Relaxed point defects in VSiGe (P3212)

Each is one defect in a periodic cell, named by the atoms that it adds and removes. Nearby atoms may have rearranged, and its site needn't be the most stable one. Unless it was free, the lattice is the bulk crystal's, which may come from another functional.

One V vacancy (Ge24Si24V23, net moment 0.5 μB), relaxed in r2SCAN:
71
Lattice="4.6528 8.0588 0 4.6528 -8.0588 0 0 0 -12.9143" pbc="T T T"
Si 5.847 -4.701 -12.9
Ge 5.801 0.664 -12.913
Ge 3.469 4.683 -12.91
V 4.643 -4.042 -10.78
Si 2.327 -2.707 -10.76
Si 6.969 -2.713 -10.763
Ge 4.654 -1.322 -10.754
V 2.33 -0.028 -10.78
V 6.99 -0.008 -10.758
Si 4.636 1.327 -10.761
Ge 6.987 2.697 -10.767
V 4.638 3.989 -10.758
Ge 4.649 6.732 -10.775
Si 4.7 -6.653 -10.74
Ge 2.274 2.622 -10.694
Si 3.481 -4.696 -8.61
Ge 5.828 -3.411 -8.609
V 3.481 -2.008 -8.601
V 8.124 -2.004 -8.61
Si 1.159 -0.69 -8.631
Si 5.807 -0.666 -8.61
Ge 3.49 0.671 -8.61
Ge 8.194 0.688 -8.61
V 5.806 2.019 -8.618
Si 3.503 3.37 -8.588
Ge 5.843 4.685 -8.61
Si 5.785 -4.773 -6.479
Ge 3.484 -3.37 -6.452
V 1.19 -1.982 -6.461
V 5.828 -2.02 -6.462
Si 3.496 -0.649 -6.458
Si 8.161 -0.649 -6.456
Ge 1.193 0.75 -6.525
Ge 5.799 0.66 -6.465
Si 5.834 3.368 -6.459
V 3.495 -6.03 -6.439
V 3.516 2.025 -6.439
Ge 3.474 4.696 -6.444
Si 4.668 -6.743 -4.319
V 4.653 -4.045 -4.294
Si 2.323 -2.698 -4.304
Si 6.97 -2.71 -4.299
Ge 4.652 -1.326 -4.307
V 2.323 -0.017 -4.301
V 6.978 -0.022 -4.304
Si 4.649 1.325 -4.301
Ge 2.322 2.711 -4.305
Ge 6.982 2.704 -4.299
V 4.652 4.015 -4.299
Ge 4.658 6.743 -4.309
V 5.797 -6.033 -2.152
Si 3.471 -4.69 -2.152
V 8.125 -2.005 -2.152
Si 1.147 -0.657 -2.151
Si 5.796 -0.66 -2.152
Ge 3.502 0.664 -2.152
Ge 8.16 0.667 -2.163
V 5.797 2.025 -2.156
Si 3.469 3.364 -2.154
Ge 5.831 4.692 -2.152
Ge 5.828 -3.371 -2.141
V 3.471 -2.004 -2.148
V 3.503 -6.037 -0.011
Ge 3.476 -3.369 -0.006
V 1.175 -2.007 -0.006
V 5.834 -2.003 0
Si 3.503 -0.659 -0.004
Si 8.158 -0.652 -0.006
Ge 1.139 0.663 0
V 3.503 2.026 -0.004
Si 5.824 3.367 -0.001

One Ge vacancy (Ge23Si24V24, net moment 2.1 μB), relaxed in r2SCAN:
71
Lattice="4.6528 8.0588 0 4.6528 -8.0588 0 0 0 -12.9143" pbc="T T T"
V 3.5 -6.042 -12.907
Si 5.834 -4.691 -12.906
Ge 3.483 -3.358 -12.904
Si 3.538 -0.677 -12.854
Ge 1.158 0.673 -12.902
V 3.501 2.029 -12.9
Si 5.827 3.376 -12.91
Ge 3.466 4.695 -12.905
V 7.007 0.018 -10.864
V 4.661 -4.037 -10.754
Si 2.352 -2.674 -10.769
Ge 6.98 2.721 -10.76
Ge 4.665 6.743 -10.764
Si 4.636 -6.745 -10.725
Si 6.971 -2.647 -10.741
V 2.338 0.009 -10.738
Si 4.652 1.302 -10.694
Ge 2.32 2.724 -10.745
V 4.645 4.019 -10.747
Ge 4.741 -1.256 -10.607
V 5.807 -6.039 -8.61
Si 3.51 -4.713 -8.61
Ge 5.81 -3.14 -8.601
V 3.404 -2.016 -8.609
Si 1.153 -0.626 -8.615
Si 3.575 0.623 -8.61
Ge 7.951 0.568 -8.619
V 5.775 2.09 -8.611
Si 3.445 3.344 -8.605
Ge 5.847 4.683 -8.61
V 3.562 6.002 -8.61
Ge 5.785 0.552 -6.613
V 3.5 -6.047 -6.466
Si 5.833 -4.671 -6.495
Ge 3.459 -3.376 -6.46
V 1.169 -2.003 -6.473
Si 3.525 -0.651 -6.526
Si 8.104 -0.685 -6.478
Ge 1.127 0.658 -6.475
V 3.487 2 -6.481
Si 5.818 3.329 -6.45
Ge 3.472 4.676 -6.456
V 5.815 -2.048 -6.356
Si 4.682 1.304 -4.366
Si 4.654 -6.736 -4.314
V 4.656 -4.04 -4.312
Si 2.316 -2.704 -4.31
Si 6.987 -2.713 -4.289
Ge 4.628 -1.319 -4.297
V 2.32 -0.017 -4.32
V 6.968 -0.024 -4.305
Ge 2.323 2.69 -4.318
Ge 6.976 2.692 -4.316
V 4.654 4.001 -4.304
Ge 4.646 6.739 -4.314
V 5.799 -6.034 -2.153
Si 3.468 -4.689 -2.153
V 8.124 -2.004 -2.153
Si 1.152 -0.656 -2.151
Si 5.796 -0.66 -2.153
Ge 3.506 0.662 -2.153
Ge 8.156 0.668 -2.156
V 5.797 2.027 -2.161
Si 3.471 3.36 -2.154
Ge 5.828 4.694 -2.153
Ge 5.826 -3.368 -2.149
V 3.469 -2.004 -2.144
V 1.188 -2.002 -0.001
V 5.831 -1.993 -0.001
Si 8.17 -0.665 -0.017
Ge 5.783 0.681 -0.008

One Si vacancy (Ge24Si23V24, net moment 1.7 μB), relaxed in r2SCAN:
71
Lattice="4.6528 8.0588 0 4.6528 -8.0588 0 0 0 -12.9143" pbc="T T T"
V 1.177 -2.003 -12.902
V 5.83 -2.015 -12.91
Si 3.505 -0.655 -12.912
Si 8.165 -0.665 -12.904
Ge 1.142 0.662 -12.906
Ge 5.813 0.668 -12.905
Si 5.867 3.35 -12.859
Ge 3.485 4.701 -12.907
V 4.681 -4.014 -10.866
Ge 4.662 -1.308 -10.762
V 6.989 -0.01 -10.755
Si 4.678 1.35 -10.771
Ge 2.334 2.706 -10.77
V 4.654 4.024 -10.758
Si 4.644 -6.681 -10.743
Si 2.354 -2.715 -10.73
Si 6.964 -2.722 -10.728
V 2.321 -0.016 -10.748
Ge 4.648 6.749 -10.743
Ge 7.066 2.764 -10.62
Ge 5.623 -3.461 -8.619
V 8.121 -2.003 -8.61
V 3.462 -1.931 -8.61
Si 1.112 -0.657 -8.599
Si 5.835 -0.683 -8.61
Ge 3.521 0.654 -8.61
Ge 8.135 0.891 -8.6
V 1.231 1.976 -8.61
V 5.729 1.997 -8.609
Si 3.452 3.395 -8.62
Ge 5.908 4.648 -8.61
Ge 3.466 -3.472 -6.599
Si 5.782 -4.71 -6.477
V 1.169 -2.013 -6.461
V 5.829 -2.018 -6.464
Si 8.165 -0.64 -6.491
Ge 5.79 0.646 -6.457
V 3.501 2.027 -6.471
Si 5.854 3.348 -6.489
Ge 3.459 4.688 -6.476
Si 3.496 -0.697 -6.448
Ge 1.15 0.655 -6.449
V 8.143 1.983 -6.353
Si 2.359 -2.726 -4.36
Si 4.664 -6.743 -4.285
V 4.647 -4.056 -4.302
Si 6.984 -2.709 -4.315
Ge 4.654 -1.339 -4.314
V 2.331 -0.031 -4.302
V 6.986 -0.012 -4.309
Si 4.646 1.322 -4.307
Ge 2.324 2.71 -4.313
Ge 6.964 2.705 -4.287
V 4.649 4.011 -4.317
Ge 4.651 6.72 -4.312
V 5.801 -6.035 -2.152
Si 3.475 -4.693 -2.152
Ge 5.835 -3.362 -2.158
V 3.474 -2.004 -2.161
V 8.129 -2.007 -2.152
Si 1.148 -0.671 -2.153
Si 5.798 -0.661 -2.152
Ge 3.504 0.663 -2.152
Si 3.482 3.371 -2.151
Ge 5.836 4.69 -2.152
Ge 8.156 0.657 -2.147
V 5.799 2.023 -2.143
V 3.509 -6.026 -0.003
Si 5.846 -4.697 -0.02
Ge 3.465 -3.354 -0.018
V 3.519 2.026 -0.002
